Relaxed surfaces of TcTi7O16 (C2/c)

Miller indices refer to the conventional cell with roughly a = 11.0 Å, b = 10.8 Å, c = 9.4 Å, beta = 91.3°. A slab's termination, or an adsorbate's site, needn't be the most stable one. Unless it was free, the lattice is the bulk crystal's, which may come from another functional.

A (011) slab with H2O added as an adsorbate (H2O97Tc6Ti42), relaxed in r2SCAN with the first 48 atoms held:
147
Lattice="10.9704 0 0 -0.2052 14.2672 0 0 0 24.2034" pbc="T T F"
O 9.596 3.559 6.107
O 1.345 10.656 6.145
O 4.133 3.54 6.186
O -0.038 7.129 6.2
O 5.449 7.092 6.179
O 6.767 10.646 6.194
O 2.61 14.245 6.194
O 8.074 14.241 6.186
O 1.518 2.499 6.866
O 6.994 2.477 6.865
O 8.305 6.039 6.852
O 2.842 6.056 6.873
O 4.171 9.616 6.856
O 9.613 9.559 6.91
O 0 13.22 6.911
O 5.478 13.183 6.882
Ti 8.142 4.069 7.045
Tc 10.676 11.249 7.033
Ti 1.348 0.531 7.088
Ti 6.798 0.529 7.09
Ti 2.663 4.118 7.084
Ti 9.445 7.624 7.109
Ti 3.957 7.674 7.07
Ti 5.282 11.225 7.092
O 6.268 4.765 7.549
Ti 6.572 6.652 7.546
Ti 2.406 10.27 7.529
O 8.88 11.906 7.543
O 4.958 1.214 7.564
O 10.392 1.201 7.555
Ti 5.253 3.116 7.581
Tc 10.748 3.145 7.635
O 0.797 4.834 7.561
Ti 1.095 6.721 7.589
O 2.131 8.339 7.56
O 7.573 8.323 7.58
Ti 7.848 10.202 7.6
O 3.449 11.915 7.562
Ti 3.741 13.814 7.596
Ti 9.193 13.872 7.589
O 0.765 10.852 8.534
O 2.234 0.199 8.583
O 7.722 0.205 8.578
O 3.556 3.752 8.576
O 9.03 3.767 8.577
O 4.852 7.325 8.571
O 10.366 7.305 8.598
O 6.197 10.879 8.578
O 0.228 2.961 9.637
O 1.517 6.545 9.648
O 7.039 6.504 9.615
O 2.829 10.088 9.642
O 4.127 13.687 9.606
O 9.632 13.673 9.625
O 5.691 2.979 9.671
O 8.321 10.096 9.651
Ti 8.227 0.031 10.541
Ti 4.084 3.553 10.549
Tc 5.344 7.141 10.51
Ti 1.197 10.697 10.518
O 3.012 1.926 10.588
O 8.51 1.927 10.617
Ti 9.494 3.599 10.557
O 4.332 5.445 10.597
O 9.817 5.505 10.595
Ti 10.849 7.148 10.561
O 0.167 9.058 10.619
O 5.677 9.086 10.594
Ti 6.704 10.687 10.556
O 1.487 12.62 10.574
O 6.974 12.637 10.567
Ti 2.522 14.257 10.553
O 0.931 0.662 11.099
O 6.432 0.712 11.137
Ti 1.262 2.575 11.119
O 2.253 4.231 11.108
O 7.759 4.23 11.143
O 3.567 7.79 11.138
O 9.063 7.809 11.125
O 4.867 11.342 11.116
O 10.383 11.367 11.076
Ti 10.68 13.28 11.127
Ti 6.715 2.593 11.244
Ti 2.521 6.122 11.156
Ti 8.031 6.179 11.16
Ti 3.838 9.738 11.152
Ti 9.351 9.73 11.186
Tc 5.201 13.285 11.204
O 10.553 3.231 12.031
O 9.027 13.849 12.037
O 5.073 3.179 12.097
O 6.417 6.737 12.108
O 0.918 6.757 12.071
O 2.223 10.337 12.056
O 7.717 10.335 12.063
O 3.506 13.923 12.1
O 1.727 2.404 13.126
O 3.027 5.949 13.131
O 8.519 5.98 13.123
O 4.345 9.555 13.133
O 0.182 13.11 13.096
O 5.688 13.102 13.142
O 7.189 2.405 13.218
O 9.782 9.58 13.172
O 9.934 1.338 14.007
Tc -0.016 3.024 14.02
Ti 1.353 6.564 14.115
Ti 6.798 6.615 14.114
O 7.091 8.515 14.145
Ti 2.693 10.238 14.111
O 2.956 12.118 14.133
O 8.405 12.091 14.128
Ti 9.429 13.736 14.055
O 4.458 1.404 14.181
Ti 5.516 3.031 14.154
O 5.788 4.94 14.172
O 0.365 4.966 14.158
O 1.663 8.537 14.162
Ti 8.136 10.164 14.171
Ti 3.965 13.781 14.17
Ti 3.945 5.621 14.622
Ti 9.406 5.646 14.616
Ti 5.257 9.2 14.618
Ti 6.585 12.744 14.637
Ti 1.077 12.819 14.601
Ti 2.588 2.102 14.67
Tc -0.133 9.192 14.677
Ti 8.103 2.043 14.79
O 9.238 3.686 14.82
O 5.063 7.246 14.824
O 10.549 7.219 14.799
O 0.923 10.885 14.816
O 2.432 0.127 14.864
O 7.915 0.092 14.85
O 3.729 3.685 14.862
O 6.373 10.812 14.859
O 2.471 6.202 15.523
O 7.937 6.188 15.514
O 3.774 9.791 15.516
O 5.091 13.338 15.532
O 10.555 13.371 15.49
O 1.076 2.552 15.597
O 6.586 2.621 15.591
O 9.196 9.784 15.561
H 10.138 2.091 16.648
O 9.252 1.699 16.709
H 9.428 0.757 16.841

A (011) slab with H2O added as an adsorbate (H2O97Tc6Ti42), relaxed in r2SCAN with the first 48 atoms held:
147
Lattice="10.9704 0 0 -0.2052 14.2672 0 0 0 24.2034" pbc="T T F"
O 9.596 3.559 6.107
O 1.345 10.656 6.145
O 4.133 3.54 6.186
O -0.038 7.129 6.2
O 5.449 7.092 6.179
O 6.767 10.646 6.194
O 2.61 14.245 6.194
O 8.074 14.241 6.186
O 1.518 2.499 6.866
O 6.994 2.477 6.865
O 8.305 6.039 6.852
O 2.842 6.056 6.873
O 4.171 9.616 6.856
O 9.613 9.559 6.91
O 0 13.22 6.911
O 5.478 13.183 6.882
Ti 8.142 4.069 7.045
Tc 10.676 11.249 7.033
Ti 1.348 0.531 7.088
Ti 6.798 0.529 7.09
Ti 2.663 4.118 7.084
Ti 9.445 7.624 7.109
Ti 3.957 7.674 7.07
Ti 5.282 11.225 7.092
O 6.268 4.765 7.549
Ti 6.572 6.652 7.546
Ti 2.406 10.27 7.529
O 8.88 11.906 7.543
O 4.958 1.214 7.564
O 10.392 1.201 7.555
Ti 5.253 3.116 7.581
Tc 10.748 3.145 7.635
O 0.797 4.834 7.561
Ti 1.095 6.721 7.589
O 2.131 8.339 7.56
O 7.573 8.323 7.58
Ti 7.848 10.202 7.6
O 3.449 11.915 7.562
Ti 3.741 13.814 7.596
Ti 9.193 13.872 7.589
O 0.765 10.852 8.534
O 2.234 0.199 8.583
O 7.722 0.205 8.578
O 3.556 3.752 8.576
O 9.03 3.767 8.577
O 4.852 7.325 8.571
O 10.366 7.305 8.598
O 6.197 10.879 8.578
O 0.223 2.969 9.648
O 5.677 2.978 9.641
O 1.516 6.541 9.649
O 7.037 6.507 9.612
O 2.833 10.097 9.645
O 8.327 10.102 9.641
O 4.141 13.678 9.63
O 9.627 13.663 9.625
Ti 8.226 0.032 10.541
Tc 5.342 7.143 10.507
Ti 1.2 10.705 10.519
Ti 6.7 10.69 10.547
O 3.007 1.924 10.592
O 8.496 1.934 10.58
Ti 4.052 3.56 10.551
Ti 9.504 3.597 10.566
O 4.327 5.448 10.596
O 9.825 5.499 10.606
Ti 10.848 7.145 10.561
O 0.169 9.059 10.609
O 5.672 9.088 10.585
O 1.49 12.623 10.575
O 6.986 12.634 10.602
Ti 2.549 14.249 10.553
O 0.931 0.663 11.087
O 6.433 0.71 11.141
Ti 1.25 2.557 11.138
O 2.252 4.228 11.119
O 7.752 4.236 11.12
O 3.564 7.792 11.134
O 9.065 7.805 11.112
O 4.878 11.338 11.148
O 10.384 11.37 11.087
Ti 10.685 13.289 11.125
Ti 6.703 2.6 11.165
Ti 2.519 6.127 11.159
Ti 8.028 6.174 11.155
Ti 3.838 9.739 11.157
Ti 9.362 9.725 11.167
Tc 5.215 13.281 11.269
O 7.716 10.304 12.046
O 9.05 13.915 12.038
O 5.072 3.176 12.074
O 10.53 3.196 12.055
O 6.421 6.741 12.101
O 0.916 6.765 12.073
O 2.22 10.338 12.059
O 3.502 13.919 12.115
O 1.719 2.393 13.129
O 7.196 2.417 13.136
O 3.022 5.963 13.134
O 8.518 5.968 13.125
O 4.331 9.536 13.135
O 0.189 13.137 13.094
O 9.778 9.554 13.16
O 5.686 13.114 13.222
O 8.374 12.108 14.01
O 9.954 1.337 14.13
Tc 0.002 3.024 14.068
Ti 5.493 3.042 14.133
O 5.785 4.947 14.143
Ti 1.342 6.574 14.123
Ti 6.798 6.614 14.108
O 7.088 8.512 14.128
Ti 2.687 10.236 14.114
Ti 8.105 10.181 14.095
O 2.957 12.109 14.149
Ti 9.418 13.711 14.052
O 4.477 1.394 14.183
O 0.352 4.976 14.157
O 1.633 8.541 14.173
Ti 3.995 13.763 14.19
Ti 8.095 2.059 14.625
Ti 3.942 5.628 14.62
Ti 9.401 5.643 14.623
Ti 5.25 9.191 14.617
Ti 1.078 12.824 14.599
Ti 2.601 2.083 14.663
Tc 10.812 9.207 14.685
O 3.75 3.686 14.844
O 9.236 3.672 14.849
O 5.064 7.241 14.834
O 10.53 7.226 14.815
O 6.366 10.797 14.837
O 0.917 10.882 14.807
Ti 6.606 12.748 14.795
O 2.424 0.125 14.864
O 7.926 0.122 14.852
O 6.621 2.626 15.526
O 2.465 6.201 15.523
O 7.927 6.188 15.515
O 3.769 9.781 15.517
O 9.159 9.884 15.535
O 10.516 13.269 15.486
O 1.149 2.609 15.601
O 5.065 13.344 15.594
H 8.107 11.45 16.678
O 7.677 12.319 16.729
H 8.405 12.941 16.86

A (011) slab with H2O added as an adsorbate (H2O97Tc6Ti42), relaxed in r2SCAN with the first 48 atoms held:
147
Lattice="10.9704 0 0 -0.2052 14.2672 0 0 0 24.2034" pbc="T T F"
O 9.596 3.559 6.107
O 1.345 10.656 6.145
O 4.133 3.54 6.186
O -0.038 7.129 6.2
O 5.449 7.092 6.179
O 6.767 10.646 6.194
O 2.61 14.245 6.194
O 8.074 14.241 6.186
O 1.518 2.499 6.866
O 6.994 2.477 6.865
O 8.305 6.039 6.852
O 2.842 6.056 6.873
O 4.171 9.616 6.856
O 9.613 9.559 6.91
O 0 13.22 6.911
O 5.478 13.183 6.882
Ti 8.142 4.069 7.045
Tc 10.676 11.249 7.033
Ti 1.348 0.531 7.088
Ti 6.798 0.529 7.09
Ti 2.663 4.118 7.084
Ti 9.445 7.624 7.109
Ti 3.957 7.674 7.07
Ti 5.282 11.225 7.092
O 6.268 4.765 7.549
Ti 6.572 6.652 7.546
Ti 2.406 10.27 7.529
O 8.88 11.906 7.543
O 4.958 1.214 7.564
O 10.392 1.201 7.555
Ti 5.253 3.116 7.581
Tc 10.748 3.145 7.635
O 0.797 4.834 7.561
Ti 1.095 6.721 7.589
O 2.131 8.339 7.56
O 7.573 8.323 7.58
Ti 7.848 10.202 7.6
O 3.449 11.915 7.562
Ti 3.741 13.814 7.596
Ti 9.193 13.872 7.589
O 0.765 10.852 8.534
O 2.234 0.199 8.583
O 7.722 0.205 8.578
O 3.556 3.752 8.576
O 9.03 3.767 8.577
O 4.852 7.325 8.571
O 10.366 7.305 8.598
O 6.197 10.879 8.578
O 0.221 2.964 9.649
O 5.677 2.978 9.64
O 1.522 6.548 9.633
O 7.045 6.512 9.617
O 2.83 10.087 9.625
O 4.125 13.686 9.602
O 9.63 13.664 9.642
O 8.334 10.094 9.684
Ti 4.05 3.559 10.549
Tc 5.348 7.146 10.509
Ti 10.837 7.152 10.547
Ti 1.192 10.699 10.502
Ti 2.521 14.253 10.549
Ti 8.235 0.025 10.555
O 3 1.923 10.59
O 8.5 1.931 10.591
Ti 9.499 3.596 10.567
O 4.332 5.447 10.586
O 9.818 5.501 10.598
O 0.177 9.056 10.636
O 5.689 9.087 10.592
Ti 6.753 10.677 10.557
O 1.476 12.624 10.572
O 6.989 12.632 10.576
O 0.927 0.66 11.107
O 6.427 0.71 11.12
Ti 1.249 2.566 11.138
O 2.252 4.227 11.106
O 7.75 4.235 11.122
Ti 2.53 6.132 11.131
O 3.569 7.793 11.133
O 9.074 7.806 11.147
Ti 3.862 9.754 11.123
O 4.869 11.346 11.095
O 10.39 11.362 11.113
Ti 6.7 2.594 11.163
Ti 8.028 6.171 11.164
Tc 5.207 13.278 11.196
Ti 10.674 13.281 11.153
Ti 9.374 9.722 11.288
O 0.913 6.726 12.044
O 2.245 10.363 12.028
O 5.072 3.183 12.072
O 10.527 3.194 12.055
O 6.422 6.748 12.109
O 7.72 10.335 12.1
O 3.512 13.921 12.091
O 9.028 13.88 12.066
O 1.719 2.401 13.133
O 7.186 2.415 13.137
O 3.024 5.944 13.118
O 8.51 5.962 13.132
O 4.361 9.571 13.115
O 0.178 13.125 13.117
O 5.694 13.093 13.135
O 9.808 9.559 13.234
Ti 1.317 6.583 14.041
O 1.62 8.54 14.005
Ti 2.657 10.221 14.028
Tc -0.004 3.02 14.069
Ti 5.485 3.058 14.131
O 0.351 4.966 14.135
Ti 6.789 6.623 14.116
O 2.964 12.109 14.107
Ti 9.444 13.706 14.125
O 9.945 1.329 14.151
O 4.471 1.41 14.16
O 5.763 4.963 14.151
O 7.077 8.517 14.169
Ti 8.158 10.141 14.206
O 8.411 12.081 14.176
Ti 3.967 13.778 14.155
Ti 8.077 2.041 14.627
Ti 9.391 5.626 14.628
Ti 3.919 5.654 14.623
Ti 5.235 9.221 14.619
Ti 6.581 12.742 14.639
Ti 1.102 12.812 14.605
Ti 2.603 2.101 14.667
O 7.9 0.105 14.834
O 9.227 3.664 14.848
O 10.548 7.193 14.829
O 5.047 7.255 14.827
Tc -0.109 9.171 14.832
O 0.947 10.878 14.825
O 2.444 0.125 14.862
O 3.737 3.702 14.86
O 6.355 10.81 14.874
O 6.608 2.631 15.524
O 7.922 6.181 15.519
O 2.432 6.284 15.504
O 3.69 9.728 15.493
O 5.085 13.34 15.524
O 10.581 13.304 15.514
O 1.144 2.608 15.602
O 9.18 9.767 15.623
H 1.843 9.275 16.649
H 1.318 7.841 16.657
O 1.013 8.766 16.684

A (011) slab with NH3 added as an adsorbate (H3NO96Tc6Ti42), relaxed in r2SCAN with the first 48 atoms held:
148
Lattice="10.9704 0 0 -0.2052 14.2672 0 0 0 24.2034" pbc="T T F"
O 9.596 3.559 6.107
O 1.345 10.656 6.145
O 4.133 3.54 6.186
O -0.038 7.129 6.2
O 5.449 7.092 6.179
O 6.767 10.646 6.194
O 2.61 14.245 6.194
O 8.074 14.241 6.186
O 1.518 2.499 6.866
O 6.994 2.477 6.865
O 8.305 6.039 6.852
O 2.842 6.056 6.873
O 4.171 9.616 6.856
O 9.613 9.559 6.91
O 0 13.22 6.911
O 5.478 13.183 6.882
Ti 8.142 4.069 7.045
Tc 10.676 11.249 7.033
Ti 1.348 0.531 7.088
Ti 6.798 0.529 7.09
Ti 2.663 4.118 7.084
Ti 9.445 7.624 7.109
Ti 3.957 7.674 7.07
Ti 5.282 11.225 7.092
O 6.268 4.765 7.549
Ti 6.572 6.652 7.546
Ti 2.406 10.27 7.529
O 8.88 11.906 7.543
O 4.958 1.214 7.564
O 10.392 1.201 7.555
Ti 5.253 3.116 7.581
Tc 10.748 3.145 7.635
O 0.797 4.834 7.561
Ti 1.095 6.721 7.589
O 2.131 8.339 7.56
O 7.573 8.323 7.58
Ti 7.848 10.202 7.6
O 3.449 11.915 7.562
Ti 3.741 13.814 7.596
Ti 9.193 13.872 7.589
O 0.765 10.852 8.534
O 2.234 0.199 8.583
O 7.722 0.205 8.578
O 3.556 3.752 8.576
O 9.03 3.767 8.577
O 4.852 7.325 8.571
O 10.366 7.305 8.598
O 6.197 10.879 8.578
O 0.224 2.968 9.648
O 5.678 2.978 9.638
O 1.517 6.541 9.647
O 7.041 6.509 9.61
O 2.833 10.096 9.642
O 8.325 10.101 9.645
O 4.139 13.678 9.624
O 9.627 13.664 9.628
Ti 8.228 0.028 10.547
Tc 5.345 7.142 10.507
Ti 1.2 10.704 10.519
Ti 2.548 14.247 10.55
O 3.006 1.924 10.589
O 8.5 1.932 10.584
Ti 4.052 3.559 10.55
Ti 9.507 3.595 10.567
O 4.33 5.447 10.594
O 9.829 5.499 10.606
Ti 10.85 7.146 10.561
O 0.171 9.059 10.611
O 5.676 9.087 10.588
Ti 6.703 10.691 10.553
O 1.489 12.621 10.575
O 6.985 12.634 10.599
O 0.929 0.663 11.089
O 6.433 0.711 11.14
Ti 1.253 2.555 11.135
O 2.254 4.228 11.117
O 7.754 4.236 11.113
O 3.566 7.79 11.13
O 9.067 7.805 11.115
O 4.877 11.338 11.144
O 10.385 11.369 11.086
Ti 10.684 13.288 11.128
Ti 6.706 2.599 11.158
Ti 2.522 6.127 11.154
Ti 8.031 6.173 11.152
Ti 3.841 9.739 11.151
Ti 9.361 9.727 11.171
Tc 5.212 13.282 11.266
O 9.045 13.899 12.047
O 5.075 3.174 12.073
O 10.534 3.196 12.056
O 6.426 6.738 12.101
O 0.922 6.764 12.072
O 2.223 10.336 12.058
O 7.722 10.318 12.055
O 3.499 13.921 12.109
O 1.729 2.391 13.125
O 7.204 2.427 13.128
O 3.031 5.959 13.13
O 8.525 5.962 13.122
O 4.335 9.528 13.127
O 0.191 13.131 13.094
O 9.784 9.562 13.161
O 5.681 13.114 13.213
O 9.971 1.334 14.133
Tc 0.017 3.022 14.067
Ti 5.502 3.036 14.127
O 5.796 4.942 14.143
Ti 1.356 6.568 14.118
Ti 6.809 6.605 14.106
O 7.101 8.503 14.132
Ti 2.698 10.233 14.11
Ti 8.12 10.164 14.119
O 2.971 12.104 14.145
O 8.391 12.099 14.081
Ti 9.437 13.712 14.071
O 4.49 1.392 14.182
O 0.365 4.972 14.154
O 1.652 8.533 14.173
Ti 4.011 13.758 14.186
Ti 8.106 2.059 14.61
Ti 3.953 5.623 14.615
Ti 9.412 5.638 14.617
Ti 5.26 9.184 14.604
Ti 1.096 12.82 14.591
Ti 2.613 2.078 14.657
Tc 10.829 9.197 14.677
O 7.927 0.131 14.822
O 3.762 3.682 14.842
O 9.25 3.669 14.847
O 5.075 7.234 14.833
O 10.543 7.219 14.807
O 6.365 10.786 14.825
O 0.93 10.876 14.803
Ti 6.626 12.742 14.789
O 2.435 0.123 14.858
O 6.635 2.618 15.521
O 2.478 6.194 15.521
O 7.941 6.179 15.514
O 3.786 9.779 15.514
O 9.183 9.839 15.543
O 10.55 13.279 15.489
O 1.164 2.607 15.6
O 5.066 13.339 15.594
H 8.249 11.705 16.791
N 7.488 12.379 16.849
H 7.859 13.225 17.266
H 6.78 12.001 17.468

A (011) slab with NH3 added as an adsorbate (H3NO96Tc6Ti42), relaxed in r2SCAN with the first 48 atoms held:
148
Lattice="10.9704 0 0 -0.2052 14.2672 0 0 0 24.2034" pbc="T T F"
O 9.596 3.559 6.107
O 1.345 10.656 6.145
O 4.133 3.54 6.186
O -0.038 7.129 6.2
O 5.449 7.092 6.179
O 6.767 10.646 6.194
O 2.61 14.245 6.194
O 8.074 14.241 6.186
O 1.518 2.499 6.866
O 6.994 2.477 6.865
O 8.305 6.039 6.852
O 2.842 6.056 6.873
O 4.171 9.616 6.856
O 9.613 9.559 6.91
O 0 13.22 6.911
O 5.478 13.183 6.882
Ti 8.142 4.069 7.045
Tc 10.676 11.249 7.033
Ti 1.348 0.531 7.088
Ti 6.798 0.529 7.09
Ti 2.663 4.118 7.084
Ti 9.445 7.624 7.109
Ti 3.957 7.674 7.07
Ti 5.282 11.225 7.092
O 6.268 4.765 7.549
Ti 6.572 6.652 7.546
Ti 2.406 10.27 7.529
O 8.88 11.906 7.543
O 4.958 1.214 7.564
O 10.392 1.201 7.555
Ti 5.253 3.116 7.581
Tc 10.748 3.145 7.635
O 0.797 4.834 7.561
Ti 1.095 6.721 7.589
O 2.131 8.339 7.56
O 7.573 8.323 7.58
Ti 7.848 10.202 7.6
O 3.449 11.915 7.562
Ti 3.741 13.814 7.596
Ti 9.193 13.872 7.589
O 0.765 10.852 8.534
O 2.234 0.199 8.583
O 7.722 0.205 8.578
O 3.556 3.752 8.576
O 9.03 3.767 8.577
O 4.852 7.325 8.571
O 10.366 7.305 8.598
O 6.197 10.879 8.578
O 5.677 2.979 9.629
O 1.518 6.542 9.647
O 7.042 6.511 9.61
O 2.829 10.092 9.638
O 4.124 13.688 9.598
O 9.631 13.67 9.636
O 0.228 2.967 9.678
O 8.323 10.092 9.652
Ti 4.048 3.564 10.541
Tc 5.348 7.144 10.507
Ti 1.194 10.697 10.516
Ti 2.513 14.255 10.543
Ti 8.233 0.033 10.552
O 3.005 1.924 10.612
O 8.51 1.932 10.586
Ti 9.538 3.588 10.565
O 4.328 5.45 10.587
O 9.832 5.498 10.608
Ti 10.847 7.145 10.563
O 0.168 9.058 10.619
O 5.681 9.086 10.592
Ti 6.711 10.687 10.557
O 1.48 12.621 10.577
O 6.986 12.635 10.566
O 0.931 0.658 11.114
O 6.429 0.715 11.112
Ti 6.718 2.607 11.141
O 2.258 4.228 11.134
O 7.756 4.237 11.101
O 3.568 7.794 11.13
O 9.068 7.804 11.127
Ti 3.841 9.742 11.145
O 4.87 11.342 11.106
O 10.38 11.366 11.084
Ti 10.669 13.276 11.142
Ti 1.267 2.558 11.212
Ti 2.523 6.133 11.153
Ti 8.03 6.162 11.151
Ti 9.351 9.723 11.188
Tc 5.209 13.284 11.186
O 5.09 3.197 12.056
O 10.521 3.196 12.08
O 6.43 6.747 12.101
O 0.919 6.757 12.072
O 2.224 10.327 12.052
O 7.721 10.34 12.067
O 3.508 13.9 12.081
O 9.029 13.885 12.06
O 7.205 2.423 13.12
O 3.036 5.976 13.124
O 8.52 5.956 13.123
O 4.354 9.552 13.127
O 0.169 13.11 13.105
O 5.7 13.095 13.124
O 1.717 2.391 13.188
O 9.782 9.582 13.174
O 4.465 1.404 14.087
Tc 0.008 3.008 14.082
Ti 5.476 3.048 14.076
O 5.802 4.956 14.133
Ti 1.354 6.551 14.118
Ti 6.812 6.621 14.105
O 7.1 8.524 14.143
Ti 2.701 10.223 14.101
O 2.972 12.097 14.112
Ti 9.446 13.712 14.116
Ti 3.956 13.792 14.118
O 9.941 1.328 14.155
O 0.359 4.958 14.163
O 1.666 8.518 14.165
Ti 8.142 10.168 14.179
O 8.406 12.097 14.154
Ti 8.073 2.054 14.621
Ti 3.966 5.648 14.604
Ti 9.402 5.62 14.619
Ti 5.269 9.212 14.613
Ti 1.097 12.789 14.586
Ti 6.576 12.765 14.633
Tc -0.131 9.172 14.672
O 2.438 0.099 14.844
O 7.902 0.11 14.837
Ti 2.627 2.089 14.818
O 3.766 3.708 14.824
O 10.549 7.204 14.802
O 5.078 7.253 14.83
O 0.936 10.861 14.804
O 9.216 3.663 14.858
O 6.372 10.822 14.863
O 6.569 2.588 15.507
O 2.482 6.181 15.521
O 7.94 6.191 15.513
O 3.78 9.782 15.512
O 10.587 13.299 15.505
O 5.079 13.381 15.512
O 1.108 2.617 15.645
O 9.203 9.776 15.563
H 4.547 1.667 16.818
N 3.538 1.786 16.868
H 3.153 0.97 17.332
H 3.345 2.594 17.449

A (011) slab with NH3 added as an adsorbate (H3NO96Tc6Ti42), relaxed in r2SCAN with the first 48 atoms held:
148
Lattice="10.9704 0 0 -0.2052 14.2672 0 0 0 24.2034" pbc="T T F"
O 9.596 3.559 6.107
O 1.345 10.656 6.145
O 4.133 3.54 6.186
O -0.038 7.129 6.2
O 5.449 7.092 6.179
O 6.767 10.646 6.194
O 2.61 14.245 6.194
O 8.074 14.241 6.186
O 1.518 2.499 6.866
O 6.994 2.477 6.865
O 8.305 6.039 6.852
O 2.842 6.056 6.873
O 4.171 9.616 6.856
O 9.613 9.559 6.91
O 0 13.22 6.911
O 5.478 13.183 6.882
Ti 8.142 4.069 7.045
Tc 10.676 11.249 7.033
Ti 1.348 0.531 7.088
Ti 6.798 0.529 7.09
Ti 2.663 4.118 7.084
Ti 9.445 7.624 7.109
Ti 3.957 7.674 7.07
Ti 5.282 11.225 7.092
O 6.268 4.765 7.549
Ti 6.572 6.652 7.546
Ti 2.406 10.27 7.529
O 8.88 11.906 7.543
O 4.958 1.214 7.564
O 10.392 1.201 7.555
Ti 5.253 3.116 7.581
Tc 10.748 3.145 7.635
O 0.797 4.834 7.561
Ti 1.095 6.721 7.589
O 2.131 8.339 7.56
O 7.573 8.323 7.58
Ti 7.848 10.202 7.6
O 3.449 11.915 7.562
Ti 3.741 13.814 7.596
Ti 9.193 13.872 7.589
O 0.765 10.852 8.534
O 2.234 0.199 8.583
O 7.722 0.205 8.578
O 3.556 3.752 8.576
O 9.03 3.767 8.577
O 4.852 7.325 8.571
O 10.366 7.305 8.598
O 6.197 10.879 8.578
O 0.225 2.963 9.641
O 1.517 6.545 9.646
O 7.04 6.504 9.612
O 2.829 10.089 9.64
O 8.324 10.098 9.65
O 4.127 13.688 9.604
O 9.631 13.671 9.629
O 5.689 2.978 9.668
Ti 8.229 0.032 10.546
Ti 4.086 3.551 10.546
Tc 5.345 7.14 10.509
Ti 1.198 10.699 10.517
O 3.011 1.926 10.589
O 8.509 1.928 10.613
Ti 9.498 3.596 10.562
O 4.331 5.445 10.594
O 9.822 5.502 10.6
Ti 10.851 7.147 10.561
O 0.17 9.058 10.619
O 5.68 9.085 10.593
Ti 6.706 10.686 10.556
O 1.488 12.62 10.576
O 6.979 12.636 10.571
Ti 2.523 14.258 10.552
O 0.933 0.662 11.097
O 6.432 0.71 11.136
Ti 1.262 2.575 11.124
O 2.25 4.231 11.109
O 7.759 4.231 11.139
O 3.569 7.791 11.135
O 9.065 7.809 11.118
Ti 3.84 9.736 11.147
O 4.869 11.341 11.111
O 10.384 11.367 11.08
Ti 10.68 13.282 11.129
Ti 6.716 2.593 11.245
Ti 2.523 6.119 11.151
Ti 8.032 6.177 11.154
Ti 9.353 9.729 11.183
Tc 5.202 13.283 11.2
O 10.547 3.213 12.042
O 9.034 13.865 12.047
O 5.069 3.181 12.094
O 6.42 6.736 12.106
O 0.922 6.759 12.07
O 2.228 10.335 12.055
O 7.72 10.332 12.063
O 3.509 13.922 12.099
O 1.729 2.398 13.126
O 3.035 5.95 13.127
O 8.524 5.988 13.116
O 4.353 9.552 13.129
O 0.187 13.116 13.098
O 5.688 13.091 13.136
O 7.186 2.409 13.206
O 9.786 9.573 13.17
Tc -0.004 3.02 14.038
O 9.94 1.332 14.084
Ti 5.53 3.028 14.147
Ti 1.364 6.562 14.112
Ti 6.807 6.609 14.11
O 7.1 8.509 14.147
Ti 2.704 10.234 14.106
O 2.97 12.112 14.132
O 8.415 12.081 14.131
Ti 9.439 13.714 14.072
O 4.473 1.398 14.178
O 5.799 4.94 14.169
O 0.374 4.964 14.15
O 1.674 8.531 14.161
Ti 8.146 10.152 14.172
Ti 3.975 13.78 14.167
Ti 3.955 5.617 14.615
Ti 9.417 5.646 14.603
Ti 5.265 9.194 14.613
Ti 6.588 12.735 14.628
Ti 1.093 12.814 14.595
Ti 2.605 2.101 14.662
Tc -0.121 9.187 14.671
O 7.908 0.082 14.832
Ti 8.117 2.027 14.786
O 9.241 3.694 14.805
O 5.072 7.242 14.824
O 10.562 7.215 14.8
O 0.935 10.878 14.807
O 2.443 0.124 14.863
O 3.742 3.684 14.854
O 6.381 10.803 14.859
O 2.481 6.193 15.52
O 7.949 6.18 15.511
O 3.784 9.785 15.513
O 5.104 13.334 15.531
O 10.568 13.329 15.493
O 1.115 2.572 15.599
O 6.588 2.622 15.588
O 9.207 9.774 15.562
N 9.079 1.793 16.838
H 10.07 2.019 16.786
H 9.005 0.847 17.192
H 8.652 2.419 17.51
